Relaxed crystal structures

Cd(C6H6PO2)Cl·H2O (C2/c), relaxed in r2SCAN+rVV10:
{"group": "C2/c", "cell": {"a": 24.742, "b": 5.821, "c": 13.741, "beta": 120.34}, "sites": [["Cd", "4a", 0, 0, 0], ["Cd", "4e", 0, 0.2323, 0.25], ["H", "8f", 0.058, 0.4333, 0.998], ["H", "8f", 0.061, 0.3933, 0.1125], ["H", "8f", 0.076, 0.2447, 0.8644], ["H", "8f", 0.1644, 0.0693, 0.2491], ["H", "8f", 0.1606, 0.212, 0.0665], ["H", "8f", 0.1705, 0.3935, 0.3804], ["H", "8f", 0.2146, 0.1193, 0.5413], ["H", "8f", 0.2204, 0.4446, 0.6711], ["C", "8f", 0.1605, 0.2672, 0.8102], ["C", "8f", 0.1911, 0.0804, 0.7956], ["C", "8f", 0.1945, 0.4622, 0.8689], ["C", "8f", 0.2108, 0.2183, 0.1005], ["C", "8f", 0.2413, 0.0311, 0.0867], ["C", "8f", 0.2444, 0.4113, 0.1598], ["P", "8f", 0.0793, 0.2606, 0.7653], ["O", "8f", 0.0481, 0.0447, 0.6959], ["O", "8f", 0.0488, 0.4864, 0.708], ["O", "8f", 0.0621, 0.312, 0.0501], ["Cl", "8f", 0.0825, 0.2163, 0.4635]]}

P2H (C2/m), relaxed in r2SCAN+rVV10:
{"group": "C2/m", "cell": {"a": 13.233, "b": 3.298, "c": 4.792, "beta": 104.53}, "sites": [["P", "4i", 0.0741, 0, 0.4316], ["P", "4i", 0.3399, 0, 0.301], ["H", "4i", 0.3919, 0, 0.074]]}

P2H (C2/m), relaxed in optB88-vdW:
{"group": "C2/m", "cell": {"a": 13.261, "b": 3.33, "c": 4.796, "beta": 104.45}, "sites": [["P", "4i", 0.0743, 0, 0.4286], ["P", "4i", 0.339, 0, 0.2982], ["H", "4i", 0.3936, 0, 0.0751]]}

Cd2CP2O6Cl2·5H2O (P-1), relaxed in r2SCAN+rVV10:
{"group": "P-1", "cell": {"a": 5.639, "b": 9.442, "c": 12.225, "alpha": 77.09, "beta": 82.26, "gamma": 74.2}, "sites": [["Cd", "2i", 0.1321, 0.079, 0.2514], ["Cd", "2i", 0.2594, 0.3931, 0.9234], ["H", "2i", 0.0642, 0.8267, 0.963], ["H", "2i", 0.1267, 0.175, 0.6141], ["H", "2i", 0.2469, 0.7428, 0.8771], ["H", "2i", 0.2065, 0.279, 0.5023], ["H", "2i", 0.2229, 0.8541, 0.5644], ["H", "2i", 0.2656, 0.0493, 0.4639], ["H", "2i", 0.3798, 0.7954, 0.6703], ["H", "2i", 0.3912, 0.9376, 0.8793], ["H", "2i", 0.4565, 0.91, 0.4242], ["H", "2i", 0.5179, 0.0621, 0.8942], ["C", "2i", 0.159, 0.5574, 0.265], ["P", "2i", 0.1351, 0.7515, 0.1807], ["P", "2i", 0.3021, 0.401, 0.1889], ["O", "2i", 0.0463, 0.232, 0.9063], ["O", "2i", 0.0395, 0.8547, 0.2644], ["O", "2i", 0.1432, 0.8434, 0.8852], ["O", "2i", 0.1216, 0.421, 0.0998], ["O", "2i", 0.2133, 0.8154, 0.6454], ["O", "2i", 0.2402, 0.1771, 0.5443], ["O", "2i", 0.2802, 0.9641, 0.4265], ["O", "2i", 0.3218, 0.2561, 0.2751], ["O", "2i", 0.3917, 0.759, 0.1272], ["O", "2i", 0.4463, 0.5789, 0.8639], ["O", "2i", 0.4498, 0.0411, 0.1166], ["Cl", "2i", 0.1509, 0.4579, 0.6873], ["Cl", "2i", 0.3171, 0.5311, 0.3886]]}

Cd(H2PO2)2 (C2/c), relaxed in r2SCAN+rVV10:
{"group": "C2/c", "cell": {"a": 15.118, "b": 5.468, "c": 6.397, "beta": 103.09}, "sites": [["Cd", "4e", 0, 0.1759, 0.25], ["H", "8f", 0.1706, 0.2114, 0.9423], ["H", "8f", 0.2215, 0.3005, 0.6512], ["P", "8f", 0.1427, 0.3095, 0.734], ["O", "8f", 0.0727, 0.1322, 0.6077], ["O", "8f", 0.1153, 0.4272, 0.246]]}
